Relaxed point defects in NiGe (Pnma)

Each is one defect in a periodic cell, named by the atoms that it adds and removes. Nearby atoms may have rearranged, and its site needn't be the most stable one. Unless it was free, the lattice is the bulk crystal's, which may come from another functional.

Na in place of one Ge atom (Ge31NaNi32), relaxed in r2SCAN:
64
Lattice="5.3173 -6.8864 5.8069 -5.3173 -6.8864 5.8069 -5.3173 -6.8864 -5.8069" pbc="T T T"
Ge -4.314 -9.415 -2.401
Na -4.317 -6.026 -2.215
Ni -8.015 -11.238 -1.806
Ni -2.689 -11.163 -1.814
Ni -2.57 -7.91 -1.756
Ni -2.57 -4.141 -1.756
Ni -5.336 -11.164 -1.133
Ni -5.499 -7.958 -1.012
Ge -1.681 -12.912 -0.553
Ge -1.674 -6.026 -0.601
Ge -6.917 -12.912 -0.521
Ge -1.594 -9.523 -0.462
Ge -1.594 -2.528 -0.462
Ge -7.048 -9.571 -0.446
Ge -3.685 -7.773 0.431
Ge -3.655 -11.183 0.483
Ni -5.241 -12.912 1.103
Ni -0.063 -12.912 1.057
Ni -5.292 -9.509 1.13
Ni 0.045 -9.457 1.133
Ni -0.011 -6.026 1.079
Ni 0.045 -2.594 1.133
Ni -7.845 -12.912 1.692
Ni -2.651 -6.026 1.738
Ni -2.629 -12.912 1.767
Ni -2.615 -9.473 1.785
Ge -6.304 -14.607 2.413
Ge -1.002 -14.632 2.445
Ge -6.304 -11.217 2.413
Ge -1.002 -11.192 2.445
Ge -1.022 -7.731 2.39
Ge -1.022 -4.32 2.39
Ge -4.301 -16.365 3.391
Ge -4.267 -12.912 3.414
Ge -4.301 -9.459 3.391
Ge 1.003 -9.523 3.406
Ge -4.316 -6.026 3.353
Ge 1.009 -6.026 3.386
Ni -2.703 -14.661 4.049
Ni -2.703 -11.163 4.049
Ni 2.629 -7.775 3.993
Ni -2.697 -7.699 4.001
Ni -5.335 -18.101 4.668
Ni -5.305 -14.634 4.695
Ni -5.305 -11.19 4.695
Ni -0.019 -7.773 4.674
Ni -5.335 -7.723 4.668
Ni -0.182 -10.98 4.795
Ge -1.61 -12.912 5.277
Ge -1.731 -9.366 5.361
Ge 1.632 -11.165 6.238
Ge -3.662 -14.628 6.326
Ge -3.662 -11.196 6.326
Ge 1.662 -7.755 6.29
Ge -3.72 -18.137 6.351
Ge -3.72 -7.687 6.351
Ni 0.041 -12.912 6.884
Ni 0.025 -9.429 6.937
Ni -2.641 -16.39 7.606
Ni -2.617 -12.912 7.593
Ni 2.703 -9.465 7.592
Ni -2.641 -9.434 7.606
Ge -1.009 -14.646 8.184
Ge -1.009 -11.178 8.184
